Relaxed point defects in CdGa4Sb4Se (R3m)

Each is one defect in a periodic cell, named by the atoms that it adds and removes. Nearby atoms may have rearranged, and its site needn't be the most stable one. Unless it was free, the lattice is the bulk crystal's, which may come from another functional.

Zn in place of one Ga atom (Cd16Ga63Sb64Se16Zn, charge -1), relaxed in r2SCAN:
160
Lattice="-17.3297 0 0 -8.6649 -15.008 0 -8.6649 5.0027 17.7513" pbc="T T T"
Cd -19.496 -11.257 0.008
Cd -15.162 -11.255 0.009
Cd -23.828 -11.245 0.014
Cd -10.83 -11.245 0.012
Cd -17.33 -7.504 0.009
Cd -12.984 -7.495 0.015
Cd -8.665 -7.481 0.01
Cd -4.347 -7.498 0.015
Cd -19.506 -3.76 0.014
Cd -15.151 -3.757 0.014
Cd -10.81 -3.762 0.011
Cd -6.52 -3.764 0.01
Cd -17.329 -0.001 0.013
Cd -12.984 -0.007 0.015
Cd -8.663 -0.014 0.014
Cd -4.34 -0.008 0.012
Se -21.664 -12.509 1.042
Se -17.329 -12.512 1.039
Se -12.996 -12.51 1.041
Se -8.666 -12.508 1.043
Se -19.501 -8.754 1.039
Se -15.16 -8.753 1.039
Se -17.329 -5.002 1.041
Se -8.666 -5.005 0.989
Se -15.161 -1.252 1.044
Se -2.166 -1.254 1.043
Se -10.83 -8.756 1.052
Se -6.505 -8.756 1.054
Se -12.994 -5 1.054
Se -4.336 -5.002 1.052
Se -10.83 -1.255 1.054
Se -6.496 -1.256 1.052
Zn -8.671 -5.001 3.427
Ga -25.998 -12.494 3.493
Ga -21.66 -12.503 3.492
Ga -17.335 -12.504 3.488
Ga -13.007 -12.504 3.49
Ga -19.504 -8.751 3.488
Ga -15.171 -8.751 3.489
Ga -23.822 -8.724 3.511
Ga -10.857 -8.727 3.508
Ga -21.682 -5.026 3.509
Ga -17.332 -5.005 3.49
Ga -12.981 -5.027 3.512
Ga -19.506 -1.254 3.492
Ga -15.153 -1.254 3.494
Ga -10.798 -1.252 3.513
Ga -6.532 -1.25 3.509
Sb -23.831 -13.755 4.344
Sb -19.5 -13.752 4.35
Sb -10.835 -13.754 4.343
Sb -21.665 -10.006 4.348
Sb -17.337 -10.002 4.347
Sb -8.673 -9.987 4.339
Sb -15.171 -6.25 4.349
Sb -19.494 -6.25 4.35
Sb -10.796 -6.23 4.326
Sb -6.541 -6.225 4.324
Sb -17.33 -2.498 4.345
Sb -12.985 -2.506 4.343
Sb -8.663 -2.546 4.326
Sb -4.345 -2.504 4.339
Sb -15.169 -13.751 4.35
Sb -13.01 -10.008 4.351
Ga -25.999 -9.994 7
Ga -21.666 -10.004 7.011
Ga -17.334 -10.004 7.009
Ga -13.003 -10.006 7.014
Ga -23.819 -6.259 6.967
Ga -19.499 -6.253 7.012
Ga -15.168 -6.254 7.011
Ga -10.851 -6.262 6.969
Ga -21.672 -2.507 7
Ga -17.332 -2.504 7.009
Ga -12.991 -2.505 7.004
Ga -8.666 -2.484 6.97
Ga -19.5 1.252 7.007
Ga -15.164 1.255 7.008
Ga -10.835 1.254 7.012
Ga -6.503 1.253 7.013
Sb -28.16 -11.254 7.89
Sb -23.837 -11.252 7.89
Sb -19.499 -11.253 7.895
Sb -15.17 -11.254 7.896
Sb -25.998 -7.489 7.874
Sb -21.665 -7.502 7.897
Sb -17.333 -7.503 7.896
Sb -13.003 -7.504 7.899
Sb -23.84 -3.757 7.876
Sb -10.821 -3.758 7.873
Sb -19.501 -3.747 7.89
Sb -15.163 -3.748 7.89
Sb -21.663 -0.003 7.889
Sb -17.332 0.002 7.889
Sb -13.002 -0.002 7.89
Sb -8.669 0.004 7.898
Ga -25.996 -7.503 10.536
Ga -23.83 -3.752 10.537
Ga -10.833 -3.751 10.535
Ga -28.159 -11.255 10.552
Ga -23.832 -11.254 10.551
Ga -19.495 -11.255 10.557
Ga -15.168 -11.255 10.557
Ga -21.663 -7.504 10.556
Ga -17.33 -7.507 10.558
Ga -13.002 -7.505 10.557
Ga -19.499 -3.75 10.552
Ga -15.162 -3.751 10.551
Ga -21.662 -0.003 10.552
Ga -17.331 0.001 10.553
Ga -12.998 -0.002 10.551
Ga -8.668 0.002 10.557
Sb -28.16 -8.753 11.433
Sb -23.832 -8.752 11.434
Sb -19.496 -8.754 11.439
Sb -15.164 -8.756 11.443
Sb -25.996 -5.001 11.428
Sb -21.665 -5 11.435
Sb -17.33 -5.002 11.43
Sb -12.995 -5 11.435
Sb -23.829 -1.252 11.434
Sb -10.832 -1.253 11.436
Sb -19.495 -1.25 11.437
Sb -15.164 -1.25 11.433
Sb -21.663 2.502 11.429
Sb -17.33 2.502 11.436
Sb -12.998 2.502 11.429
Sb -8.665 2.502 11.442
Ga -28.157 -8.757 14.096
Ga -23.828 -8.756 14.097
Ga -19.496 -8.753 14.1
Ga -15.159 -8.753 14.105
Ga -25.991 -5.004 14.091
Ga -21.66 -5.001 14.098
Ga -17.327 -5.003 14.089
Ga -12.996 -5.002 14.098
Ga -23.825 -1.251 14.096
Ga -10.831 -1.252 14.098
Ga -19.489 -1.247 14.1
Ga -15.165 -1.25 14.096
Ga -21.66 2.499 14.089
Ga -17.328 2.495 14.099
Ga -12.997 2.5 14.089
Ga -8.664 2.497 14.104
Sb -30.322 -10.008 14.983
Sb -25.992 -10.008 14.982
Sb -21.66 -10.007 14.981
Sb -17.327 -10.005 14.983
Sb -28.156 -6.253 14.98
Sb -23.825 -6.253 14.98
Sb -19.492 -6.251 14.981
Sb -15.162 -6.251 14.984
Sb -25.991 -2.502 14.98
Sb -21.657 -2.499 14.983
Sb -17.326 -2.508 14.977
Sb -12.997 -2.501 14.983
Sb -23.823 1.251 14.983
Sb -19.5 1.256 14.979
Sb -15.156 1.253 14.978
Sb -10.832 1.251 14.983

La in place of one Cd atom (Cd6Ga28LaSb28Se7, charge -1), relaxed in r2SCAN:
70
Lattice="-8.6649 -7.504 0 2.1662 -11.256 0 0 -2.5013 17.7513" pbc="T T T"
Se -6.496 -15.98 1.064
Se -4.336 -12.536 1.106
La 1.879 -11.394 1.11
Se -6.284 -8.894 1.079
Se -2.098 -8.751 1.079
Se -4.37 -5.086 1.068
Se -0.022 -4.94 1.062
Ga -0.146 -12.532 3.028
Ga -6.537 -16.152 3.533
Ga -2.073 -8.719 3.547
Ga -4.341 -4.999 3.523
Ga -0.006 -4.908 3.523
Ga -4.318 -12.507 3.563
Ga -6.418 -8.816 3.555
Sb -2.13 -13.755 4.347
Sb -6.508 -6.265 4.32
Sb -0.045 -2.406 4.311
Sb -6.513 -13.691 4.411
Sb 0.054 -10.068 4.351
Sb -4.226 -10.012 4.413
Sb -2.14 -6.228 4.379
Ga -4.348 -17.49 6.997
Ga -2.144 -13.75 7.003
Ga 0.033 -9.953 7.01
Ga -2.151 -6.216 7.041
Ga 0.013 -2.454 6.975
Ga -6.494 -13.712 7.059
Ga -4.291 -9.986 7.066
Sb -6.484 -18.745 7.913
Sb -4.314 -14.998 7.884
Sb -2.104 -11.264 7.883
Sb -6.489 -11.215 7.89
Sb -4.324 -7.476 7.892
Sb 0.025 -7.475 7.929
Sb -2.126 -3.73 7.907
Ga -4.337 -15.003 10.547
Ga -2.131 -11.278 10.538
Ga -6.539 -11.208 10.538
Ga -6.501 -18.741 10.577
Ga -4.352 -7.475 10.556
Ga 0.001 -7.454 10.594
Ga -2.148 -3.724 10.578
Sb -4.351 -12.487 11.346
Sb -2.161 -8.777 11.348
Sb -6.493 -16.25 11.44
Sb -2.15 -16.243 11.434
Sb 0.04 -12.512 11.501
Sb -6.496 -8.739 11.461
Sb 0.014 -4.97 11.512
Ga -4.38 -12.468 13.99
Ga -2.175 -8.794 13.978
Ga -6.511 -16.241 14.105
Ga -2.156 -16.233 14.105
Ga -6.586 -8.773 14.132
Ga 0.053 -12.553 14.196
Ga -0.043 -4.905 14.206
Sb -4.321 -17.505 14.945
Sb -6.501 -13.745 14.946
Sb -2.243 -13.707 14.887
Sb -4.335 -9.998 14.915
Sb -0.006 -10.013 14.945
Sb -2.167 -6.355 14.883
Sb 0.029 -2.477 15.306
Se -0.201 -15.126 17.466
Cd -4.226 -17.466 17.703
Cd -6.467 -13.867 17.71
Cd -2.391 -13.656 17.664
Cd -4.228 -10.04 17.684
Cd -0.058 -9.894 17.705
Cd -2.251 -6.494 17.651

La in place of one Cd atom (Cd15Ga64LaSb64Se16, charge +1), relaxed in r2SCAN:
160
Lattice="-17.3297 0 0 -8.6649 -15.008 0 -8.6649 5.0027 17.7513" pbc="T T T"
La -17.354 -0.011 0.382
Se -21.646 -12.517 1.02
Se -17.317 -12.507 1.022
Se -12.985 -12.5 1.018
Se -19.489 -8.763 1.021
Se -15.162 -8.755 1.022
Se -10.832 -8.706 1.035
Se -6.486 -8.726 1.032
Se -17.335 -5.007 1.018
Se -12.967 -5.027 1.033
Se -8.66 -5.004 1.027
Se -4.37 -5.041 1.036
Se -10.788 -1.272 1.034
Se -6.537 -1.264 1.035
Se -8.652 -12.228 1.076
Se -14.928 -1.389 1.073
Se -2.431 -1.408 1.079
Ga -25.993 -12.451 3.544
Ga -21.651 -12.508 3.468
Ga -17.326 -12.505 3.467
Ga -13 -12.497 3.465
Ga -19.495 -8.757 3.465
Ga -15.166 -8.753 3.466
Ga -23.816 -8.749 3.477
Ga -10.844 -8.745 3.478
Ga -21.664 -5.015 3.481
Ga -17.335 -5.011 3.467
Ga -13.001 -5.015 3.475
Ga -8.665 -5.001 3.471
Ga -19.547 -1.279 3.543
Ga -15.119 -1.278 3.54
Ga -10.819 -1.246 3.479
Ga -6.508 -1.241 3.479
Sb -23.824 -13.756 4.327
Sb -19.49 -13.753 4.332
Sb -10.833 -13.754 4.326
Sb -15.159 -13.749 4.332
Sb -21.658 -10.009 4.331
Sb -17.329 -10.004 4.329
Sb -13.002 -10.002 4.333
Sb -19.495 -6.256 4.333
Sb -15.169 -6.253 4.331
Sb -6.504 -6.251 4.342
Sb -10.828 -6.247 4.34
Sb -17.333 -2.505 4.327
Sb -8.662 -2.503 4.343
Sb -8.665 -9.958 4.371
Sb -12.962 -2.521 4.37
Sb -4.37 -2.522 4.38
Ga -25.991 -9.992 7.026
Ga -21.657 -10.01 6.995
Ga -17.327 -10.006 6.992
Ga -12.995 -10.005 6.998
Ga -23.827 -6.255 7.003
Ga -19.493 -6.259 6.997
Ga -15.164 -6.254 6.995
Ga -10.829 -6.253 7.002
Ga -21.67 -2.512 7.035
Ga -17.327 -2.501 7.004
Ga -12.983 -2.509 7.027
Ga -8.66 -2.504 7.004
Ga -19.491 1.25 7.002
Ga -15.161 1.25 7.003
Ga -10.827 1.25 6.996
Ga -6.492 1.252 6.996
Sb -28.159 -11.255 7.878
Sb -23.823 -11.255 7.877
Sb -19.491 -11.257 7.874
Sb -15.16 -11.254 7.873
Sb -25.993 -7.493 7.89
Sb -21.66 -7.507 7.873
Sb -17.326 -7.505 7.874
Sb -12.996 -7.501 7.872
Sb -23.834 -3.76 7.896
Sb -19.491 -3.758 7.878
Sb -15.161 -3.753 7.878
Sb -10.819 -3.757 7.888
Sb -21.658 0.001 7.878
Sb -17.326 0.001 7.877
Sb -12.993 0.002 7.878
Sb -8.659 0.001 7.872
Ga -28.156 -11.26 10.539
Ga -23.827 -11.258 10.538
Ga -19.496 -11.256 10.535
Ga -15.158 -11.258 10.534
Ga -25.993 -7.498 10.545
Ga -21.663 -7.503 10.534
Ga -17.327 -7.504 10.535
Ga -12.992 -7.502 10.532
Ga -19.49 -3.752 10.54
Ga -10.821 -3.757 10.542
Ga -15.161 -3.75 10.54
Ga -21.655 -0.003 10.54
Ga -17.328 0 10.542
Ga -12.996 0 10.539
Ga -8.66 -0.005 10.531
Ga -23.83 -3.76 10.55
Sb -28.157 -8.755 11.404
Sb -23.828 -8.754 11.407
Sb -19.496 -8.752 11.404
Sb -15.157 -8.753 11.402
Sb -25.991 -5.003 11.434
Sb -21.656 -5.003 11.41
Sb -17.324 -5.003 11.415
Sb -12.992 -5.001 11.405
Sb -23.823 -1.253 11.405
Sb -19.49 -1.251 11.418
Sb -10.826 -1.252 11.402
Sb -15.161 -1.248 11.415
Sb -21.658 2.499 11.414
Sb -17.325 2.501 11.417
Sb -12.995 2.503 11.413
Sb -8.662 2.498 11.4
Ga -28.15 -8.754 14.059
Ga -23.832 -8.752 14.062
Ga -19.485 -8.759 14.06
Ga -15.161 -8.761 14.056
Ga -25.989 -5.005 14.088
Ga -21.663 -4.998 14.066
Ga -17.32 -4.993 14.073
Ga -12.981 -5.002 14.06
Ga -23.825 -1.26 14.06
Ga -19.489 -1.252 14.078
Ga -10.824 -1.262 14.057
Ga -15.155 -1.249 14.075
Ga -21.65 2.493 14.072
Ga -17.326 2.501 14.077
Ga -13 2.496 14.071
Ga -8.659 2.51 14.055
Sb -30.318 -10.005 14.929
Sb -21.66 -10.002 14.931
Sb -19.491 -6.251 14.931
Sb -15.15 -6.255 14.93
Sb -12.989 -2.503 14.95
Sb -23.826 1.246 14.93
Sb -10.823 1.246 14.926
Sb -25.991 -10.004 14.952
Sb -17.322 -10.005 14.975
Sb -28.156 -6.258 14.953
Sb -23.818 -6.255 14.954
Sb -25.988 -2.499 14.953
Sb -21.658 -2.499 14.951
Sb -17.319 -2.496 14.957
Sb -19.488 1.248 14.957
Sb -15.16 1.252 14.957
Cd -30.189 -9.987 17.69
Cd -25.992 -9.993 17.727
Cd -21.799 -9.965 17.693
Cd -28.14 -6.255 17.729
Cd -32.378 -6.166 17.692
Cd -23.825 -6.246 17.73
Cd -19.569 -6.142 17.693
Cd -30.312 -2.516 17.725
Cd -25.992 -2.513 17.729
Cd -21.671 -2.504 17.725
Cd -17.316 -2.489 17.731
Cd -23.795 1.117 17.691
Cd -10.882 1.107 17.687
Cd -19.483 1.238 17.73
Cd -15.171 1.249 17.73

La in place of one Cd atom (Cd6Ga28LaSb28Se7, charge +1), relaxed in HSE06:
70
Lattice="-8.6649 -7.504 0 2.1662 -11.256 0 0 -2.5013 17.7513" pbc="T T T"
La 2.134 -11.269 0.355
Se -4.343 -12.51 1.049
Se -2.098 -8.757 1.035
Se -4.357 -5.061 1.038
Se -0.018 -4.956 1.039
Se -6.475 -16.001 1.088
Se -0.258 -12.658 1.092
Se -6.283 -8.877 1.084
Ga -4.348 -12.492 3.499
Ga -2.172 -8.73 3.487
Ga -4.342 -5.001 3.489
Ga -0.024 -4.987 3.492
Ga -6.509 -16.194 3.556
Ga -0.067 -12.522 3.555
Ga -6.467 -8.766 3.55
Sb -0.003 -10.005 4.332
Sb -6.502 -6.256 4.34
Sb -2.17 -6.25 4.348
Sb -0.005 -2.496 4.332
Sb -2.207 -13.784 4.386
Sb -6.508 -13.716 4.383
Sb -4.297 -10.017 4.376
Ga -4.349 -17.503 7.013
Ga -2.189 -13.76 7.04
Ga -6.509 -13.733 7.04
Ga -4.327 -9.998 7.035
Ga -0.006 -9.997 7.008
Ga -2.177 -6.245 7.013
Ga -0.01 -2.487 7.007
Sb -6.501 -18.765 7.881
Sb -4.343 -15.019 7.892
Sb -2.155 -11.266 7.886
Sb -6.497 -11.244 7.89
Sb -4.335 -7.503 7.88
Sb 0.001 -7.507 7.876
Sb -2.162 -3.755 7.877
Ga -6.503 -18.76 10.544
Ga -4.341 -15.012 10.548
Ga -2.165 -11.262 10.545
Ga -6.506 -11.248 10.547
Ga -4.339 -7.5 10.54
Ga -0.005 -7.505 10.536
Ga -2.166 -3.751 10.538
Sb -6.496 -16.271 11.406
Sb -2.156 -16.266 11.402
Sb -4.328 -12.518 11.4
Sb 0.012 -12.52 11.411
Sb -6.492 -8.762 11.412
Sb -2.161 -8.768 11.391
Sb 0.007 -5.015 11.404
Ga -2.166 -8.748 14.039
Ga -6.502 -16.252 14.059
Ga -2.167 -16.257 14.057
Ga -4.326 -12.503 14.053
Ga 0.005 -12.504 14.067
Ga -6.496 -8.745 14.064
Ga 0 -5.002 14.056
Sb -4.321 -17.511 14.932
Sb -6.484 -13.765 14.928
Sb -2.155 -13.767 14.932
Sb -4.314 -10.014 14.922
Sb 0.007 -10.008 14.929
Sb -2.156 -6.267 14.927
Sb 0.016 -2.513 14.946
Cd -4.226 -17.45 17.689
Cd -6.49 -13.866 17.685
Cd -2.282 -13.708 17.69
Cd -4.21 -10.015 17.681
Cd -0.035 -9.904 17.689
Cd -2.221 -6.377 17.684

La in place of one Cd atom (Cd6Ga28LaSb28Se7, atomic moments summing to 0.5 μB), relaxed in HSE06:
70
Lattice="-8.6649 -7.504 0 2.1662 -11.256 0 0 -2.5013 17.7513" pbc="T T T"
La -6.496 -18.746 0.347
Se -4.33 -12.507 1.05
Se -2.097 -8.751 1.035
Se -4.352 -5.046 1.041
Se -0.024 -4.946 1.036
Se -6.477 -15.974 1.091
Se -0.241 -12.633 1.071
Se -6.26 -8.882 1.091
Ga -4.357 -12.476 3.516
Ga -2.178 -8.721 3.504
Ga -4.353 -4.987 3.509
Ga -0.038 -4.967 3.505
Ga -6.519 -16.18 3.571
Ga -0.066 -12.501 3.553
Ga -6.482 -8.748 3.57
Sb -4.344 -17.487 4.366
Sb -2.209 -13.759 4.393
Sb -6.521 -13.691 4.4
Sb -4.309 -9.994 4.397
Sb -0.012 -9.985 4.356
Sb -2.178 -6.232 4.363
Sb -0.017 -2.474 4.353
Ga -4.345 -17.506 7.024
Ga -2.182 -13.764 7.041
Ga -6.514 -13.727 7.042
Ga -4.328 -10 7.042
Ga -0.004 -10.005 7.016
Ga -2.17 -6.247 7.017
Ga -0.014 -2.487 7.016
Sb -6.497 -18.762 7.891
Sb -4.342 -15.012 7.89
Sb -2.156 -11.264 7.89
Sb -6.5 -11.238 7.897
Sb -4.326 -7.499 7.881
Sb 0.003 -7.512 7.875
Sb -2.158 -3.756 7.886
Ga -4.342 -14.998 10.544
Ga -2.167 -11.25 10.542
Ga -6.508 -11.237 10.55
Ga -4.331 -7.49 10.536
Ga -0.002 -7.501 10.528
Ga -2.164 -3.741 10.547
Ga -6.501 -18.748 10.552
Sb -6.493 -16.258 11.415
Sb -2.158 -16.252 11.403
Sb -4.331 -12.503 11.406
Sb 0.007 -12.503 11.412
Sb -2.157 -8.755 11.398
Sb -6.483 -8.745 11.409
Sb 0.008 -5.015 11.397
Ga -2.164 -8.751 14.045
Ga -0.002 -4.99 14.045
Ga -2.169 -16.251 14.052
Ga -6.496 -16.249 14.068
Ga -4.334 -12.501 14.056
Ga 0.014 -12.497 14.061
Ga -6.503 -8.752 14.055
Sb -4.317 -17.516 14.929
Sb -6.492 -13.755 14.931
Sb -2.149 -13.754 14.918
Sb -4.319 -10.008 14.922
Sb 0.014 -10.004 14.932
Sb -2.157 -6.257 14.916
Sb 0.014 -2.512 14.954
Cd -4.227 -17.45 17.688
Cd -6.483 -13.873 17.692
Cd -2.281 -13.698 17.673
Cd -4.208 -9.997 17.686
Cd -0.047 -9.902 17.693
Cd -2.217 -6.352 17.673

La in place of one Cd atom (Cd6Ga28LaSb28Se7, charge -1), relaxed in HSE06:
70
Lattice="-8.6649 -7.504 0 2.1662 -11.256 0 0 -2.5013 17.7513" pbc="T T T"
Se -6.493 -16.012 1.092
Se -4.355 -12.529 1.095
La 1.861 -11.417 1.067
Se -6.306 -8.88 1.095
Se -2.099 -8.756 1.073
Se -4.373 -5.088 1.073
Se -0.024 -4.953 1.07
Ga -0.131 -12.516 3.036
Ga -2.068 -8.721 3.544
Ga -4.347 -4.989 3.531
Ga -0.007 -4.901 3.534
Ga -6.537 -16.147 3.564
Ga -4.305 -12.5 3.553
Ga -6.418 -8.807 3.569
Sb -2.117 -13.747 4.349
Sb -6.512 -6.259 4.33
Sb -0.041 -2.395 4.323
Sb -6.502 -13.675 4.409
Sb 0.056 -10.06 4.369
Sb -4.225 -10.004 4.401
Sb -2.145 -6.223 4.367
Ga -4.342 -17.491 7.002
Ga -2.149 -13.744 7.001
Ga 0.034 -9.94 7.018
Ga -2.154 -6.216 7.029
Ga 0.019 -2.457 6.981
Ga -6.496 -13.707 7.059
Ga -4.293 -9.985 7.058
Sb -6.486 -18.744 7.906
Sb -4.316 -14.998 7.881
Sb -2.104 -11.256 7.884
Sb -6.484 -11.214 7.903
Sb -4.321 -7.479 7.891
Sb 0.018 -7.463 7.933
Sb -2.13 -3.725 7.894
Ga -4.335 -15.001 10.542
Ga -2.132 -11.282 10.538
Ga -6.499 -18.748 10.572
Ga -6.531 -11.215 10.552
Ga -4.347 -7.482 10.555
Ga 0.003 -7.452 10.596
Ga -2.151 -3.731 10.566
Sb -2.158 -8.779 11.349
Sb -6.491 -16.254 11.433
Sb -2.153 -16.246 11.428
Sb -4.346 -12.49 11.356
Sb 0.037 -12.517 11.496
Sb -6.493 -8.741 11.466
Sb 0.008 -4.969 11.511
Ga -4.374 -12.475 13.998
Ga -2.171 -8.786 13.979
Ga -6.504 -16.241 14.098
Ga -2.164 -16.235 14.098
Ga -6.584 -8.784 14.139
Ga 0.061 -12.553 14.194
Ga -0.041 -4.903 14.205
Sb -4.322 -17.515 14.943
Sb -6.504 -13.744 14.942
Sb -2.23 -13.709 14.884
Sb -4.329 -10.002 14.915
Sb -0.002 -10.01 14.938
Sb -2.168 -6.343 14.877
Sb 0.027 -2.482 15.298
Se -0.215 -15.148 17.447
Cd -2.25 -6.507 17.642
Cd -4.238 -17.474 17.706
Cd -6.487 -13.845 17.709
Cd -2.39 -13.668 17.657
Cd -4.241 -10.041 17.688
Cd -0.038 -9.912 17.707

One Se vacancy (Cd7Ga28Sb28Se6), relaxed in HSE06+D3(BJ):
69
Lattice="8.5466 7.4016 0 -19.2298 -3.7008 0 0 -2.4672 17.5108" pbc="T T T"
Cd -4.298 -0.061 0.041
Cd -12.823 0.005 0.048
Cd -8.592 0.056 0.039
Cd -6.339 3.72 0.042
Cd 0.013 0.483 0.18
Cd -1.72 3.459 0.173
Cd 1.709 3.469 0.173
Se -10.674 -1.347 0.985
Se -6.48 -1.33 0.98
Se -15.068 -1.178 0.986
Se -4.151 2.461 0.981
Se -8.594 2.578 0.984
Se 6.506 6.243 0.988
Ga 0.001 2.46 2.85
Ga -10.667 -1.253 3.412
Ga -6.448 -1.254 3.406
Ga -14.978 -1.245 3.413
Ga -4.24 2.44 3.406
Ga -8.543 2.503 3.41
Ga 6.412 6.19 3.413
Sb -6.408 1.229 4.239
Sb -2.025 1.287 4.181
Sb 2.039 1.297 4.181
Sb -0.008 4.808 4.177
Sb -12.826 -2.479 4.259
Sb -10.676 1.226 4.257
Sb 4.272 4.941 4.256
Ga -8.553 -2.519 6.844
Ga -2.089 1.268 6.847
Ga 2.099 1.257 6.849
Ga -12.835 -2.468 6.892
Ga -10.69 1.217 6.889
Ga -6.411 1.236 6.875
Ga 4.28 4.946 6.888
Sb -8.543 -0.031 7.73
Sb -4.241 0.029 7.728
Sb -14.986 -3.692 7.75
Sb -12.829 -0.005 7.798
Sb 0.002 -0.006 7.766
Sb -2.143 3.711 7.792
Sb 2.141 3.704 7.77
Ga -14.958 -3.708 10.41
Ga -12.838 -0.012 10.441
Ga -8.551 -0.017 10.376
Ga -4.252 0.015 10.379
Ga 0 -0.001 10.404
Ga -2.136 3.718 10.442
Ga 2.136 3.696 10.411
Sb -10.682 -1.209 11.332
Sb -6.397 -1.226 11.256
Sb -2.133 -1.231 11.291
Sb 4.248 2.446 11.331
Sb -8.55 2.455 11.275
Sb -4.258 2.462 11.316
Sb 0.001 2.463 11.293
Ga -17.101 -4.932 13.918
Ga -6.404 -1.229 13.892
Ga -2.127 -1.231 13.931
Ga -0.004 2.459 13.931
Ga -10.678 -1.202 13.986
Ga -4.253 2.45 13.978
Ga 4.242 2.451 13.988
Sb -12.818 -2.467 14.814
Sb -8.533 -2.463 14.797
Sb -4.276 -2.463 14.8
Sb -6.413 1.23 14.8
Sb -2.094 1.208 14.888
Sb 2.088 1.204 14.889
Sb -10.679 1.288 14.896

One interstitial H atom (Cd7Ga28HSb28Se7, charge +1), loosely relaxed in r2SCAN:
71
Lattice="-8.6649 -7.504 0 2.1662 -11.256 0 0 -2.5013 17.7513" pbc="T T T"
Cd -4.349 -15.014 0.025
Cd 0.015 -7.506 0.02
Cd -6.496 -11.214 0.128
Se -6.5 -16.26 1.031
Se -4.326 -12.505 1.013
Se -0.002 -12.491 1.021
Se -6.49 -8.698 1.041
Se -2.164 -8.744 1.009
Se -4.324 -4.98 1.016
Se -0.005 -4.997 1.005
Ga -6.513 -16.238 3.484
Ga -4.341 -12.485 3.467
Ga -0.008 -12.481 3.473
Ga -6.506 -8.719 3.492
Ga -2.177 -8.729 3.458
Ga -4.337 -4.973 3.466
Ga -0.013 -4.979 3.458
Sb -4.327 -17.486 4.334
Sb -6.5 -13.745 4.322
Sb -2.165 -13.744 4.326
Sb -4.328 -9.994 4.321
Sb -0.007 -9.995 4.326
Sb -2.165 -6.242 4.318
Sb 0 -2.492 4.318
Ga -4.337 -17.488 6.993
Ga -6.504 -13.742 6.987
Ga -2.172 -13.737 6.99
Ga -4.334 -9.987 6.983
Ga -0.007 -9.992 6.988
Ga -2.174 -6.24 6.982
Ga -0.009 -2.5 6.978
Sb -6.494 -18.769 7.843
Sb -4.328 -15 7.867
Sb -6.489 -11.252 7.856
Sb -2.162 -11.248 7.862
Sb -4.328 -7.5 7.857
Sb 0.005 -7.5 7.859
Sb -2.165 -3.754 7.857
Ga -6.509 -18.786 10.494
Ga -4.318 -14.995 10.527
Ga -6.497 -11.234 10.515
Ga -2.171 -11.25 10.52
Ga -4.338 -7.496 10.513
Ga -0.028 -7.491 10.518
Ga -2.172 -3.746 10.514
Sb -6.495 -16.276 11.334
Sb -2.154 -16.267 11.392
Sb -4.33 -12.504 11.395
Sb -0.001 -12.515 11.398
Sb -6.489 -8.752 11.399
Sb -2.167 -8.759 11.392
Sb 0.015 -4.998 11.383
Ga -6.504 -16.677 13.93
Ga -2.165 -16.233 14.041
Ga -4.24 -12.402 14.037
Ga -2.164 -8.667 14.038
Ga -0.077 -4.882 14.024
Ga -0.047 -12.487 14.058
Ga -6.487 -8.756 14.057
H -6.505 -14.989 14.482
Sb -4.268 -17.54 14.991
Sb -2.171 -13.77 14.968
Sb -0.068 -10.016 14.988
Sb -4.284 -9.946 14.962
Sb -2.154 -6.208 14.962
Sb -0.011 -2.431 14.963
Sb -6.486 -13.34 15.092
Cd -2.163 -13.742 17.749
Cd 2.153 -13.749 17.745
Cd -4.317 -9.974 17.746
Cd -2.168 -6.225 17.746

One interstitial H atom (Cd7Ga28HSb28Se7, charge -1), loosely relaxed in r2SCAN:
71
Lattice="-8.6649 -7.504 0 2.1662 -11.256 0 0 -2.5013 17.7513" pbc="T T T"
Cd -4.18 -15.092 0.019
Cd -4.326 -7.334 0.012
Cd -2.303 -3.83 0.018
Se -6.48 -16.244 0.993
Se -4.335 -12.526 0.994
Se 0.013 -12.519 0.988
Se -6.47 -8.751 0.992
Se -2.174 -8.75 0.988
Se -0.005 -4.989 0.99
Se -4.322 -5.003 1.212
Ga -6.533 -16.23 3.437
Ga -4.338 -12.461 3.434
Ga 0.012 -12.478 3.429
Ga -6.531 -8.762 3.435
Ga -2.179 -8.762 3.429
Ga 0.016 -4.999 3.433
Sb -4.428 -17.557 4.323
Sb -6.473 -13.744 4.315
Sb -2.159 -13.645 4.323
Sb -4.342 -9.982 4.316
Sb -0.011 -10.002 4.314
Sb -2.085 -6.301 4.319
Sb -0.008 -2.52 4.314
Ga -4.348 -4.987 4.396
H -4.347 -4.996 6.027
Ga -4.396 -17.528 6.98
Ga -6.493 -13.753 6.991
Ga -2.167 -13.695 6.978
Ga -4.338 -9.983 6.991
Ga -0.014 -9.994 6.994
Ga -2.139 -6.27 6.977
Ga -0.021 -2.498 6.989
Sb -4.316 -15.014 7.847
Sb -4.34 -7.492 7.848
Sb -2.171 -3.767 7.849
Sb -6.531 -18.781 7.9
Sb -6.496 -11.256 7.856
Sb -2.167 -11.227 7.905
Sb 0.03 -7.513 7.897
Ga -4.336 -15.002 10.515
Ga -6.502 -11.251 10.524
Ga -4.338 -7.502 10.511
Ga -2.172 -3.755 10.512
Ga -6.526 -18.77 10.552
Ga -2.172 -11.231 10.559
Ga 0.017 -7.509 10.551
Sb -6.476 -16.277 11.428
Sb -2.161 -16.27 11.399
Sb -4.326 -12.512 11.412
Sb -0.008 -12.528 11.427
Sb -6.493 -8.763 11.404
Sb -2.159 -8.745 11.426
Sb 0.007 -5.01 11.408
Ga -6.489 -16.264 14.094
Ga -2.17 -16.266 14.067
Ga -4.334 -12.497 14.077
Ga -0.007 -12.512 14.087
Ga -6.493 -8.749 14.069
Ga -2.178 -8.74 14.086
Ga -0.004 -5.001 14.076
Sb -4.315 -17.526 14.979
Sb -6.486 -13.767 14.952
Sb -2.163 -13.777 14.958
Sb -4.323 -10.014 14.974
Sb 0.005 -10.016 14.955
Sb -2.156 -6.257 14.979
Sb 0.016 -2.51 14.957
Cd -6.495 -13.753 17.731
Cd -2.169 -13.758 17.744
Cd -8.653 -10.002 17.743
Cd 0.01 -10 17.739
